Relaxed structures from a DFT study of an adlayer of Al(CH3) on Ir(111)

They can include metastable forms and reference structures, such as a clean host or a free molecule. Learned potentials proposed many of the starting structures, and made any amorphous part.

A slab (Al10C10H30Ir96), relaxed in rev-vdW-DF2 with the first 64 atoms held:
146
Lattice="10.9144 0 0 -5.4572 9.4522 0 0 0 30" pbc="T T F"
Ir 1.364 0.788 6
Ir 4.093 0.788 6
Ir 6.822 0.788 6
Ir 9.55 0.788 6
Ir 0 3.151 6
Ir 2.729 3.151 6
Ir 5.457 3.151 6
Ir 8.186 3.151 6
Ir -1.364 5.514 6
Ir 1.364 5.514 6
Ir 4.093 5.514 6
Ir 6.822 5.514 6
Ir -2.729 7.877 6
Ir 0 7.877 6
Ir 2.729 7.877 6
Ir 5.457 7.877 6
Ir 0 0 8.228
Ir 2.729 0 8.228
Ir 5.457 0 8.228
Ir 8.186 0 8.228
Ir -1.364 2.363 8.228
Ir 1.364 2.363 8.228
Ir 4.093 2.363 8.228
Ir 6.822 2.363 8.228
Ir -2.729 4.726 8.228
Ir 0 4.726 8.228
Ir 2.729 4.726 8.228
Ir 5.457 4.726 8.228
Ir -4.093 7.089 8.228
Ir -1.364 7.089 8.228
Ir 1.364 7.089 8.228
Ir 4.093 7.089 8.228
Ir 0 1.575 10.456
Ir 2.729 1.575 10.456
Ir 5.457 1.575 10.456
Ir 8.186 1.575 10.456
Ir -1.364 3.938 10.456
Ir 1.364 3.938 10.456
Ir 4.093 3.938 10.456
Ir 6.822 3.938 10.456
Ir -2.729 6.301 10.456
Ir 0 6.301 10.456
Ir 2.729 6.301 10.456
Ir 5.457 6.301 10.456
Ir -4.093 8.665 10.456
Ir -1.364 8.665 10.456
Ir 1.364 8.665 10.456
Ir 4.093 8.665 10.456
Ir 1.364 0.788 12.684
Ir 4.093 0.788 12.684
Ir 6.822 0.788 12.684
Ir 9.55 0.788 12.684
Ir 0 3.151 12.684
Ir 2.729 3.151 12.684
Ir 5.457 3.151 12.684
Ir 8.186 3.151 12.684
Ir -1.364 5.514 12.684
Ir 1.364 5.514 12.684
Ir 4.093 5.514 12.684
Ir 6.822 5.514 12.684
Ir -2.729 7.877 12.684
Ir 0 7.877 12.684
Ir 2.729 7.877 12.684
Ir 5.457 7.877 12.684
Ir 0.008 0.016 14.911
Ir 2.731 0.007 14.89
Ir 8.198 0.004 14.894
Ir -1.348 2.368 14.947
Ir 4.088 2.36 14.891
Ir 6.838 2.359 14.892
Ir -2.711 4.713 14.908
Ir 0.004 4.71 14.947
Ir 2.716 4.716 14.911
Ir 5.46 4.721 14.917
Ir -4.086 7.087 14.917
Ir -1.354 7.076 14.893
Ir 1.365 7.078 14.892
Ir 4.099 7.086 14.92
Ir 0.004 9.45 14.86
Ir 1.361 2.365 14.951
Ir 2.773 1.55 17.103
Ir 5.468 1.567 17.114
Ir 8.165 1.553 17.099
Ir 4.124 3.926 17.141
Ir 6.802 3.92 17.137
Ir -2.727 6.315 17.134
Ir 0.007 6.331 17.099
Ir 2.739 6.327 17.14
Ir 5.466 6.296 17.1
Ir -4.054 8.64 17.144
Ir 4.089 8.645 17.137
Ir -1.352 8.66 17.113
Ir 1.375 8.658 17.117
Ir 0.015 1.536 17.34
Ir -1.385 3.948 17.342
Ir 1.404 3.948 17.34
Al 0.012 9.445 19.039
Al 1.612 2.221 19.147
Al 9.335 2.22 19.145
Al 5.443 3.052 19.078
Al 3.067 4.923 19.111
Al 7.862 4.897 19.11
Al 0.015 4.984 19.145
Al -2.623 7.892 19.078
Al 2.675 7.939 19.078
Al 5.482 9.061 19.111
C 5.289 2.935 21.035
C 7.497 4.968 21.048
C 3.311 5.201 21.05
C -2.443 7.814 21.035
C 2.656 8.13 21.035
C 5.606 8.71 21.049
C 0.015 9.444 21.006
C 1.77 2.06 21.113
C 9.114 2.163 21.11
C 0.075 5.204 21.11
H 6.558 5.523 21.197
H 4.262 5.736 21.198
H 5.596 7.618 21.198
H 4.349 2.439 21.297
H -1.543 7.247 21.296
H 2.697 9.192 21.298
H 4.605 0.522 21.403
H 6.367 0.477 21.4
H 2.441 1.232 21.377
H 8.06 1.997 21.373
H 0.457 6.199 21.374
H -0.011 8.426 21.4
H 6.106 2.355 21.471
H 5.299 3.917 21.502
H 7.374 3.976 21.477
H 2.514 5.804 21.48
H -3.298 7.332 21.502
H 3.501 7.63 21.501
H 1.745 7.712 21.472
H -2.348 8.811 21.471
H -4.386 9.099 21.477
H 9.697 1.359 21.567
H 0.796 1.864 21.577
H 2.172 2.968 21.568
H -1.482 3.103 21.576
H 3.369 4.275 21.621
H 0.729 4.458 21.577
H -0.914 5.1 21.565
H -2.644 5.48 21.621
H 4.778 9.122 21.624

A slab (Al10C10H30Ir96), relaxed in rev-vdW-DF2 with the first 64 atoms held:
146
Lattice="10.9144 0 0 -5.4572 9.4522 0 0 0 30" pbc="T T F"
Ir 1.364 0.788 6
Ir 4.093 0.788 6
Ir 6.822 0.788 6
Ir 9.55 0.788 6
Ir 0 3.151 6
Ir 2.729 3.151 6
Ir 5.457 3.151 6
Ir 8.186 3.151 6
Ir -1.364 5.514 6
Ir 1.364 5.514 6
Ir 4.093 5.514 6
Ir 6.822 5.514 6
Ir -2.729 7.877 6
Ir 0 7.877 6
Ir 2.729 7.877 6
Ir 5.457 7.877 6
Ir 0 0 8.228
Ir 2.729 0 8.228
Ir 5.457 0 8.228
Ir 8.186 0 8.228
Ir -1.364 2.363 8.228
Ir 1.364 2.363 8.228
Ir 4.093 2.363 8.228
Ir 6.822 2.363 8.228
Ir -2.729 4.726 8.228
Ir 0 4.726 8.228
Ir 2.729 4.726 8.228
Ir 5.457 4.726 8.228
Ir -4.093 7.089 8.228
Ir -1.364 7.089 8.228
Ir 1.364 7.089 8.228
Ir 4.093 7.089 8.228
Ir 0 1.575 10.456
Ir 2.729 1.575 10.456
Ir 5.457 1.575 10.456
Ir 8.186 1.575 10.456
Ir -1.364 3.938 10.456
Ir 1.364 3.938 10.456
Ir 4.093 3.938 10.456
Ir 6.822 3.938 10.456
Ir -2.729 6.301 10.456
Ir 0 6.301 10.456
Ir 2.729 6.301 10.456
Ir 5.457 6.301 10.456
Ir -4.093 8.665 10.456
Ir -1.364 8.665 10.456
Ir 1.364 8.665 10.456
Ir 4.093 8.665 10.456
Ir 1.364 0.788 12.684
Ir 4.093 0.788 12.684
Ir 6.822 0.788 12.684
Ir 9.55 0.788 12.684
Ir 0 3.151 12.684
Ir 2.729 3.151 12.684
Ir 5.457 3.151 12.684
Ir 8.186 3.151 12.684
Ir -1.364 5.514 12.684
Ir 1.364 5.514 12.684
Ir 4.093 5.514 12.684
Ir 6.822 5.514 12.684
Ir -2.729 7.877 12.684
Ir 0 7.877 12.684
Ir 2.729 7.877 12.684
Ir 5.457 7.877 12.684
Ir 0.01 0.008 14.899
Ir 2.727 0.006 14.907
Ir 5.459 0 14.866
Ir -1.349 2.361 14.916
Ir 1.374 2.365 14.947
Ir 4.093 2.364 14.907
Ir 6.833 2.36 14.917
Ir -2.724 4.719 14.936
Ir 0.013 4.725 14.912
Ir 2.724 4.715 14.905
Ir 5.469 4.721 14.937
Ir -1.365 7.086 14.902
Ir 1.375 7.079 14.88
Ir 4.102 7.083 14.9
Ir 6.829 7.074 14.943
Ir 2.74 9.44 14.872
Ir 8.198 1.537 17.076
Ir 5.47 1.559 17.117
Ir -1.364 3.932 17.139
Ir 4.115 3.927 17.146
Ir 0.006 6.337 17.075
Ir 2.741 6.322 17.116
Ir 4.089 8.648 17.116
Ir -1.351 8.657 17.115
Ir 1.385 8.653 17.106
Ir -0.014 1.565 17.236
Ir 2.763 1.56 17.151
Ir -2.709 6.304 17.235
Ir 5.457 6.292 17.151
Ir -4.074 8.654 17.159
Ir 1.367 3.967 17.337
Ir 6.844 3.893 17.384
Al 0.049 9.405 19.036
Al 1.449 2.281 19.141
Al 5.24 2.942 19.129
Al 8.475 2.86 19.101
Al 2.954 4.909 19.101
Al -0.25 4.991 19.081
Al 2.707 7.909 19.062
Al -2.631 8.066 19.107
Al 5.384 9.266 19.086
Al 6.763 5.587 19.167
C 8.611 2.551 21.042
C -0.399 5.311 21.02
C 2.674 7.981 21.028
C 0.085 9.325 21
C 1.449 2.328 21.122
C 5.119 2.786 21.091
C 3.092 5.067 21.061
C 6.755 5.546 21.149
C -2.629 8.198 21.072
C 5.383 9.123 21.05
H 8.084 1.627 21.319
H -1.252 2.432 21.326
H -1.454 5.438 21.29
H 3.981 5.653 21.318
H 0.129 6.235 21.296
H 5.29 8.072 21.34
H 0.079 8.285 21.334
H 4.683 0.364 21.448
H 6.437 0.352 21.401
H 4.232 2.2 21.357
H 1.78 7.501 21.43
H 2.681 9.02 21.367
H -2.535 9.249 21.366
H 0.845 0.048 21.488
H 10.004 0.223 21.491
H 0.501 1.967 21.526
H 5.999 2.287 21.508
H 1.584 3.346 21.484
H 3.193 4.1 21.546
H 6.611 4.528 21.508
H 2.217 5.565 21.487
H 3.535 7.487 21.471
H -1.792 7.644 21.509
H -3.549 7.82 21.507
H 2.247 1.71 21.558
H 8.202 3.37 21.644
H 5.022 3.753 21.577
H -0.002 4.495 21.635
H -3.208 5.896 21.553
H 5.964 6.171 21.586

A slab (Al10C10H30Ir96), relaxed in rev-vdW-DF2 with the first 64 atoms held:
146
Lattice="10.9144 0 0 -5.4572 9.4522 0 0 0 30" pbc="T T F"
Ir 1.364 0.788 6
Ir 4.093 0.788 6
Ir 6.822 0.788 6
Ir 9.55 0.788 6
Ir 0 3.151 6
Ir 2.729 3.151 6
Ir 5.457 3.151 6
Ir 8.186 3.151 6
Ir -1.364 5.514 6
Ir 1.364 5.514 6
Ir 4.093 5.514 6
Ir 6.822 5.514 6
Ir -2.729 7.877 6
Ir 0 7.877 6
Ir 2.729 7.877 6
Ir 5.457 7.877 6
Ir 0 0 8.228
Ir 2.729 0 8.228
Ir 5.457 0 8.228
Ir 8.186 0 8.228
Ir -1.364 2.363 8.228
Ir 1.364 2.363 8.228
Ir 4.093 2.363 8.228
Ir 6.822 2.363 8.228
Ir -2.729 4.726 8.228
Ir 0 4.726 8.228
Ir 2.729 4.726 8.228
Ir 5.457 4.726 8.228
Ir -4.093 7.089 8.228
Ir -1.364 7.089 8.228
Ir 1.364 7.089 8.228
Ir 4.093 7.089 8.228
Ir 0 1.575 10.456
Ir 2.729 1.575 10.456
Ir 5.457 1.575 10.456
Ir 8.186 1.575 10.456
Ir -1.364 3.938 10.456
Ir 1.364 3.938 10.456
Ir 4.093 3.938 10.456
Ir 6.822 3.938 10.456
Ir -2.729 6.301 10.456
Ir 0 6.301 10.456
Ir 2.729 6.301 10.456
Ir 5.457 6.301 10.456
Ir -4.093 8.665 10.456
Ir -1.364 8.665 10.456
Ir 1.364 8.665 10.456
Ir 4.093 8.665 10.456
Ir 1.364 0.788 12.684
Ir 4.093 0.788 12.684
Ir 6.822 0.788 12.684
Ir 9.55 0.788 12.684
Ir 0 3.151 12.684
Ir 2.729 3.151 12.684
Ir 5.457 3.151 12.684
Ir 8.186 3.151 12.684
Ir -1.364 5.514 12.684
Ir 1.364 5.514 12.684
Ir 4.093 5.514 12.684
Ir 6.822 5.514 12.684
Ir -2.729 7.877 12.684
Ir 0 7.877 12.684
Ir 2.729 7.877 12.684
Ir 5.457 7.877 12.684
Ir 5.473 0.002 14.928
Ir 8.186 0.003 14.927
Ir 1.367 2.36 14.876
Ir 4.106 2.363 14.925
Ir 9.546 2.361 14.926
Ir 0.008 4.724 14.883
Ir 2.733 4.724 14.882
Ir 5.464 4.714 14.924
Ir 8.192 4.712 14.929
Ir -4.084 7.085 14.91
Ir -1.36 7.089 14.88
Ir 1.369 7.083 14.883
Ir 4.099 7.085 14.876
Ir -5.451 9.446 14.911
Ir -2.724 9.451 14.91
Ir 6.826 2.36 14.979
Ir 0.013 1.568 17.134
Ir 2.731 1.578 17.143
Ir -1.336 3.94 17.099
Ir 4.084 3.945 17.1
Ir 1.373 3.951 17.112
Ir -2.704 6.299 17.142
Ir 0.028 6.286 17.116
Ir 2.724 6.286 17.112
Ir 5.468 6.295 17.14
Ir 1.374 8.64 17.099
Ir 4.103 8.645 17.137
Ir -4.083 8.659 17.108
Ir -1.354 8.657 17.138
Ir 5.442 1.555 17.375
Ir 8.226 1.551 17.382
Ir 6.834 3.961 17.375
Al 3.737 0.585 19.133
Al 9.91 0.565 19.131
Al 1.349 2.445 19.051
Al 1.377 5.507 19.065
Al 6.845 5.923 19.133
Al 4.04 7.018 19.051
Al -1.265 7.061 19.053
Al 6.827 0.505 19.173
Al 5.222 3.286 19.169
Al 8.433 3.288 19.172
C 1.192 2.564 21.008
C 1.376 5.507 21.033
C 4.014 6.823 21.008
C -1.082 7.136 21.01
C 6.89 0.291 21.137
C 10.134 0.296 21.074
C 3.393 0.527 21.076
C 5.01 3.339 21.134
C 8.59 3.444 21.137
C 6.965 6.25 21.076
H -3.959 7.34 21.236
H -5.289 9.212 21.234
H -3.002 9.426 21.236
H 0.252 3.061 21.269
H 4.054 5.76 21.269
H -0.182 7.702 21.271
H 2.008 3.145 21.442
H 3.96 3.503 21.409
H -1.656 4.271 21.41
H 0.509 4.973 21.427
H 2.271 5.023 21.429
H -0.987 6.139 21.444
H 1.347 6.524 21.428
H 3.103 7.239 21.442
H 1.816 8.751 21.409
H 3.275 1.521 21.501
H 1.201 1.585 21.479
H -3.028 5.856 21.501
H 4.857 7.321 21.48
H -1.935 7.617 21.482
H 3.875 9.147 21.498
H 4.171 0.015 21.642
H 5.903 0.398 21.594
H 7.545 1.041 21.596
H 10.187 1.225 21.64
H 5.335 2.398 21.594
H 8.991 2.534 21.589
H 7.614 3.635 21.599
H 5.597 4.143 21.588
H 6.134 5.832 21.643

A slab (Al10C10H30Ir96), relaxed in rev-vdW-DF2 with the first 64 atoms held:
146
Lattice="10.9144 0 0 -5.4572 9.4522 0 0 0 30" pbc="T T F"
Ir 1.364 0.788 6
Ir 4.093 0.788 6
Ir 6.822 0.788 6
Ir 9.55 0.788 6
Ir 0 3.151 6
Ir 2.729 3.151 6
Ir 5.457 3.151 6
Ir 8.186 3.151 6
Ir -1.364 5.514 6
Ir 1.364 5.514 6
Ir 4.093 5.514 6
Ir 6.822 5.514 6
Ir -2.729 7.877 6
Ir 0 7.877 6
Ir 2.729 7.877 6
Ir 5.457 7.877 6
Ir 0 0 8.228
Ir 2.729 0 8.228
Ir 5.457 0 8.228
Ir 8.186 0 8.228
Ir -1.364 2.363 8.228
Ir 1.364 2.363 8.228
Ir 4.093 2.363 8.228
Ir 6.822 2.363 8.228
Ir -2.729 4.726 8.228
Ir 0 4.726 8.228
Ir 2.729 4.726 8.228
Ir 5.457 4.726 8.228
Ir -4.093 7.089 8.228
Ir -1.364 7.089 8.228
Ir 1.364 7.089 8.228
Ir 4.093 7.089 8.228
Ir 0 1.575 10.456
Ir 2.729 1.575 10.456
Ir 5.457 1.575 10.456
Ir 8.186 1.575 10.456
Ir -1.364 3.938 10.456
Ir 1.364 3.938 10.456
Ir 4.093 3.938 10.456
Ir 6.822 3.938 10.456
Ir -2.729 6.301 10.456
Ir 0 6.301 10.456
Ir 2.729 6.301 10.456
Ir 5.457 6.301 10.456
Ir -4.093 8.665 10.456
Ir -1.364 8.665 10.456
Ir 1.364 8.665 10.456
Ir 4.093 8.665 10.456
Ir 1.364 0.788 12.684
Ir 4.093 0.788 12.684
Ir 6.822 0.788 12.684
Ir 9.55 0.788 12.684
Ir 0 3.151 12.684
Ir 2.729 3.151 12.684
Ir 5.457 3.151 12.684
Ir 8.186 3.151 12.684
Ir -1.364 5.514 12.684
Ir 1.364 5.514 12.684
Ir 4.093 5.514 12.684
Ir 6.822 5.514 12.684
Ir -2.729 7.877 12.684
Ir 0 7.877 12.684
Ir 2.729 7.877 12.684
Ir 5.457 7.877 12.684
Ir 0.004 0.011 14.908
Ir 2.725 0.007 14.901
Ir -1.348 2.359 14.926
Ir 4.085 2.36 14.9
Ir 6.828 2.361 14.892
Ir -2.717 4.722 14.92
Ir 0.011 4.714 14.925
Ir 2.723 4.713 14.908
Ir 5.469 4.724 14.945
Ir -4.085 7.081 14.946
Ir -1.356 7.086 14.89
Ir 1.378 7.077 14.884
Ir 4.104 7.082 14.912
Ir 2.744 9.448 14.883
Ir 0.003 9.45 14.858
Ir 1.365 2.363 14.952
Ir 8.16 1.55 17.076
Ir 2.759 1.557 17.135
Ir 5.469 1.563 17.107
Ir 4.117 3.914 17.15
Ir 0.012 6.336 17.075
Ir 2.746 6.312 17.123
Ir 4.08 8.642 17.126
Ir -4.073 8.658 17.148
Ir -1.348 8.661 17.105
Ir 1.382 8.654 17.107
Ir -1.378 3.947 17.169
Ir 6.834 3.912 17.199
Ir -2.693 6.315 17.202
Ir 5.469 6.294 17.191
Ir -0.013 1.549 17.352
Ir 1.38 3.962 17.356
Al 0.039 9.428 19.031
Al 9.206 2.399 19.093
Al 5.41 2.979 19.093
Al 3.01 4.899 19.113
Al -0.217 5.012 19.095
Al 6.977 5.442 19.131
Al 2.667 7.883 19.067
Al -2.627 8.06 19.091
Al 5.421 9.124 19.113
Al 1.545 2.258 19.167
C 8.974 2.247 21.046
C -0.312 5.315 21.043
C 2.477 7.821 21.023
C -2.689 8.28 21.048
C 0.022 9.417 20.997
C 1.634 2.261 21.145
C 5.456 2.902 21.06
C 3.268 4.964 21.067
C 7.18 5.436 21.099
C 5.258 8.858 21.062
H -0.616 6.354 21.23
H 8.366 1.362 21.282
H 4.185 5.532 21.281
H 1.57 7.265 21.281
H 5.228 7.777 21.262
H -2.717 9.349 21.288
H 4.588 0.453 21.389
H 6.347 0.489 21.402
H 4.622 2.31 21.445
H 6.385 2.43 21.395
H -2.812 5.939 21.388
H 0.04 8.396 21.385
H 2.39 8.823 21.448
H 2.646 2.042 21.513
H 8.463 3.122 21.459
H 1.343 3.242 21.538
H 5.394 3.886 21.514
H 3.38 3.972 21.496
H 7.233 4.415 21.476
H -1.038 4.659 21.536
H 0.654 5.162 21.533
H 3.321 7.335 21.505
H -3.575 7.817 21.472
H -1.822 7.844 21.55
H 4.342 9.299 21.455
H 0.958 1.525 21.583
H -0.982 2.149 21.569
H 2.448 5.458 21.588
H 6.344 5.932 21.615
H -4.823 9.267 21.629

A slab (Al12C12H36Ir96), relaxed in rev-vdW-DF2 with the first 64 atoms held:
156
Lattice="10.9144 0 0 -5.4572 9.4522 0 0 0 30" pbc="T T F"
Ir 1.364 0.788 6
Ir 4.093 0.788 6
Ir 6.822 0.788 6
Ir 9.55 0.788 6
Ir 0 3.151 6
Ir 2.729 3.151 6
Ir 5.457 3.151 6
Ir 8.186 3.151 6
Ir -1.364 5.514 6
Ir 1.364 5.514 6
Ir 4.093 5.514 6
Ir 6.822 5.514 6
Ir -2.729 7.877 6
Ir 0 7.877 6
Ir 2.729 7.877 6
Ir 5.457 7.877 6
Ir 0 0 8.228
Ir 2.729 0 8.228
Ir 5.457 0 8.228
Ir 8.186 0 8.228
Ir -1.364 2.363 8.228
Ir 1.364 2.363 8.228
Ir 4.093 2.363 8.228
Ir 6.822 2.363 8.228
Ir -2.729 4.726 8.228
Ir 0 4.726 8.228
Ir 2.729 4.726 8.228
Ir 5.457 4.726 8.228
Ir -4.093 7.089 8.228
Ir -1.364 7.089 8.228
Ir 1.364 7.089 8.228
Ir 4.093 7.089 8.228
Ir 0 1.575 10.456
Ir 2.729 1.575 10.456
Ir 5.457 1.575 10.456
Ir 8.186 1.575 10.456
Ir -1.364 3.938 10.456
Ir 1.364 3.938 10.456
Ir 4.093 3.938 10.456
Ir 6.822 3.938 10.456
Ir -2.729 6.301 10.456
Ir 0 6.301 10.456
Ir 2.729 6.301 10.456
Ir 5.457 6.301 10.456
Ir -4.093 8.665 10.456
Ir -1.364 8.665 10.456
Ir 1.364 8.665 10.456
Ir 4.093 8.665 10.456
Ir 1.364 0.788 12.684
Ir 4.093 0.788 12.684
Ir 6.822 0.788 12.684
Ir 9.55 0.788 12.684
Ir 0 3.151 12.684
Ir 2.729 3.151 12.684
Ir 5.457 3.151 12.684
Ir 8.186 3.151 12.684
Ir -1.364 5.514 12.684
Ir 1.364 5.514 12.684
Ir 4.093 5.514 12.684
Ir 6.822 5.514 12.684
Ir -2.729 7.877 12.684
Ir 0 7.877 12.684
Ir 2.729 7.877 12.684
Ir 5.457 7.877 12.684
Ir 2.741 0.004 14.922
Ir 8.203 0.014 14.888
Ir 9.546 2.341 14.887
Ir 1.366 2.362 14.882
Ir 4.096 2.35 14.923
Ir 6.814 2.368 14.921
Ir -2.725 4.724 14.927
Ir 0.017 4.74 14.888
Ir 2.737 4.721 14.889
Ir 5.47 4.73 14.923
Ir -1.372 7.094 14.921
Ir 1.361 7.067 14.887
Ir 4.094 7.088 14.882
Ir 6.824 7.077 14.923
Ir -5.448 9.447 14.889
Ir 0.003 9.45 14.927
Ir -1.296 3.898 17.026
Ir 1.433 8.624 17.026
Ir 4.083 3.945 17.089
Ir -4.102 8.671 17.089
Ir -0.021 1.56 17.154
Ir 2.679 1.604 17.236
Ir 8.212 1.56 17.225
Ir 1.367 3.965 17.155
Ir 0.026 6.286 17.225
Ir 2.708 6.286 17.154
Ir 5.407 6.33 17.235
Ir 4.096 8.691 17.155
Ir 5.484 1.57 17.27
Ir 6.839 3.918 17.271
Ir -2.701 6.296 17.269
Ir -1.347 8.644 17.271
Al -2.443 4.561 19.003
Al 0.285 9.288 19.003
Al 2.705 0.027 19.116
Al 9.591 0.768 19.143
Al 4.057 2.369 19.113
Al 1.046 2.546 19.112
Al 5.433 4.753 19.116
Al 1.406 5.494 19.143
Al 6.786 7.094 19.113
Al 3.775 7.272 19.112
Al 6.973 2.274 19.227
Al -1.212 7 19.227
H 1.307 0.189 20.618
H 3.205 3.49 20.632
C 4.252 3.833 20.598
H 4.038 4.915 20.621
H 5.932 8.217 20.63
C -3.935 8.56 20.596
H -0.707 4.543 20.713
H 2.023 9.268 20.709
C 3.722 0.989 20.788
H -1.683 3.093 20.822
C -1.73 4.179 20.768
C 6.451 5.716 20.788
H 1.046 7.819 20.822
C 0.999 8.905 20.767
H 4.718 1.353 21.051
C 1.084 2.519 21.143
H 6.534 4.67 21.1
H -3.469 6.08 21.053
C 3.812 7.245 21.144
H -1.652 9.396 21.102
C 9.658 0.728 21.17
C 1.473 5.454 21.17
C 6.906 2.325 21.267
C -1.279 7.05 21.268
H 3.021 1.457 21.479
H 0.18 3.011 21.502
H 5.748 6.183 21.48
H 2.909 7.739 21.502
H 8.827 0.185 21.62
H 10.554 0.242 21.554
H 1.077 1.53 21.607
H 9.656 1.72 21.621
H 1.911 3.059 21.608
H 4.717 3.571 21.555
H 0.642 4.91 21.619
H 2.369 4.969 21.554
H 3.804 6.256 21.607
H 1.469 6.447 21.621
H 4.64 7.784 21.609
H -3.471 8.3 21.555
H 7.689 1.683 21.668
H 5.982 1.971 21.73
H 7.1 3.308 21.703
H -2.191 4.556 21.683
H -0.5 6.405 21.67
H -2.206 6.702 21.73
H -1.081 8.033 21.702
H 0.542 9.284 21.684

A slab (Al12C12H36Ir96), relaxed in rev-vdW-DF2 with the first 64 atoms held:
156
Lattice="10.9144 0 0 -5.4572 9.4522 0 0 0 30" pbc="T T F"
Ir 1.364 0.788 6
Ir 4.093 0.788 6
Ir 6.822 0.788 6
Ir 9.55 0.788 6
Ir 0 3.151 6
Ir 2.729 3.151 6
Ir 5.457 3.151 6
Ir 8.186 3.151 6
Ir -1.364 5.514 6
Ir 1.364 5.514 6
Ir 4.093 5.514 6
Ir 6.822 5.514 6
Ir -2.729 7.877 6
Ir 0 7.877 6
Ir 2.729 7.877 6
Ir 5.457 7.877 6
Ir 0 0 8.228
Ir 2.729 0 8.228
Ir 5.457 0 8.228
Ir 8.186 0 8.228
Ir -1.364 2.363 8.228
Ir 1.364 2.363 8.228
Ir 4.093 2.363 8.228
Ir 6.822 2.363 8.228
Ir -2.729 4.726 8.228
Ir 0 4.726 8.228
Ir 2.729 4.726 8.228
Ir 5.457 4.726 8.228
Ir -4.093 7.089 8.228
Ir -1.364 7.089 8.228
Ir 1.364 7.089 8.228
Ir 4.093 7.089 8.228
Ir 0 1.575 10.456
Ir 2.729 1.575 10.456
Ir 5.457 1.575 10.456
Ir 8.186 1.575 10.456
Ir -1.364 3.938 10.456
Ir 1.364 3.938 10.456
Ir 4.093 3.938 10.456
Ir 6.822 3.938 10.456
Ir -2.729 6.301 10.456
Ir 0 6.301 10.456
Ir 2.729 6.301 10.456
Ir 5.457 6.301 10.456
Ir -4.093 8.665 10.456
Ir -1.364 8.665 10.456
Ir 1.364 8.665 10.456
Ir 4.093 8.665 10.456
Ir 1.364 0.788 12.684
Ir 4.093 0.788 12.684
Ir 6.822 0.788 12.684
Ir 9.55 0.788 12.684
Ir 0 3.151 12.684
Ir 2.729 3.151 12.684
Ir 5.457 3.151 12.684
Ir 8.186 3.151 12.684
Ir -1.364 5.514 12.684
Ir 1.364 5.514 12.684
Ir 4.093 5.514 12.684
Ir 6.822 5.514 12.684
Ir -2.729 7.877 12.684
Ir 0 7.877 12.684
Ir 2.729 7.877 12.684
Ir 5.457 7.877 12.684
Ir 2.74 0.004 14.923
Ir 5.46 0 14.924
Ir 8.205 0.015 14.889
Ir 9.547 2.339 14.889
Ir 1.366 2.36 14.888
Ir 4.094 2.351 14.921
Ir 6.815 2.367 14.923
Ir -2.727 4.723 14.924
Ir 0.018 4.738 14.882
Ir 2.736 4.722 14.89
Ir 5.468 4.732 14.921
Ir -1.371 7.093 14.912
Ir 1.363 7.068 14.883
Ir 4.096 7.089 14.888
Ir 6.823 7.077 14.923
Ir -5.449 9.448 14.895
Ir -1.296 3.898 17.02
Ir 1.433 8.626 17.021
Ir 4.08 3.947 17.084
Ir -4.099 8.668 17.089
Ir -0.021 1.56 17.172
Ir 8.214 1.559 17.24
Ir 1.365 3.962 17.157
Ir 0.03 6.284 17.196
Ir 2.708 6.289 17.158
Ir 4.095 8.69 17.172
Ir 2.677 1.597 17.257
Ir 5.484 1.575 17.258
Ir 6.835 3.915 17.26
Ir -2.701 6.299 17.255
Ir 5.412 6.336 17.256
Ir -1.35 8.641 17.256
Al -2.474 4.573 18.986
Al 0.255 9.309 18.986
Al 2.748 0.02 19.145
Al 4.062 2.399 19.094
Al 1.065 2.549 19.126
Al 5.417 4.74 19.099
Al 1.39 5.498 19.136
Al 6.815 7.064 19.141
Al 3.781 7.256 19.126
Al 9.591 0.764 19.169
Al 6.973 2.274 19.235
Al -1.186 6.986 19.2
H 1.184 0.257 20.43
H 5.823 8.287 20.433
C -4.045 8.632 20.511
H -1.636 2.947 20.607
C 4.281 3.83 20.623
H -0.721 4.429 20.639
H 1.262 7.854 20.627
H 2.083 9.39 20.606
H 3.234 3.479 20.672
C -1.732 4.027 20.683
H 4.056 4.91 20.67
C 1.101 8.929 20.679
C 3.725 0.861 20.831
C 6.568 5.788 20.828
H 4.638 1.432 21.028
H 6.562 4.713 21.036
C 9.662 0.721 21.222
C 1.118 2.523 21.164
C 1.391 5.496 21.161
H -3.362 6.07 21.219
C -1.28 7.037 21.233
C 3.829 7.221 21.166
H -1.455 9.33 21.229
C 6.884 2.32 21.274
H 2.967 1.271 21.502
H 0.232 3.042 21.532
H 5.826 6.227 21.498
H 2.943 7.739 21.531
H -3.728 8.451 21.546
H 10.543 0.207 21.605
H 1.083 1.531 21.618
H 1.964 3.033 21.633
H 4.763 3.553 21.566
H -2.189 4.276 21.644
H 0.523 5.003 21.597
H 2.262 4.982 21.571
H 3.797 6.233 21.633
H 1.406 6.495 21.597
H -2.157 7.564 21.615
H 4.676 7.738 21.622
H 0.657 9.191 21.644
H 8.816 0.204 21.675
H 9.695 1.712 21.676
H 6.032 1.798 21.716
H 7.763 1.82 21.678
H 6.894 3.317 21.723
H -1.306 6.037 21.667
H -0.409 7.526 21.67
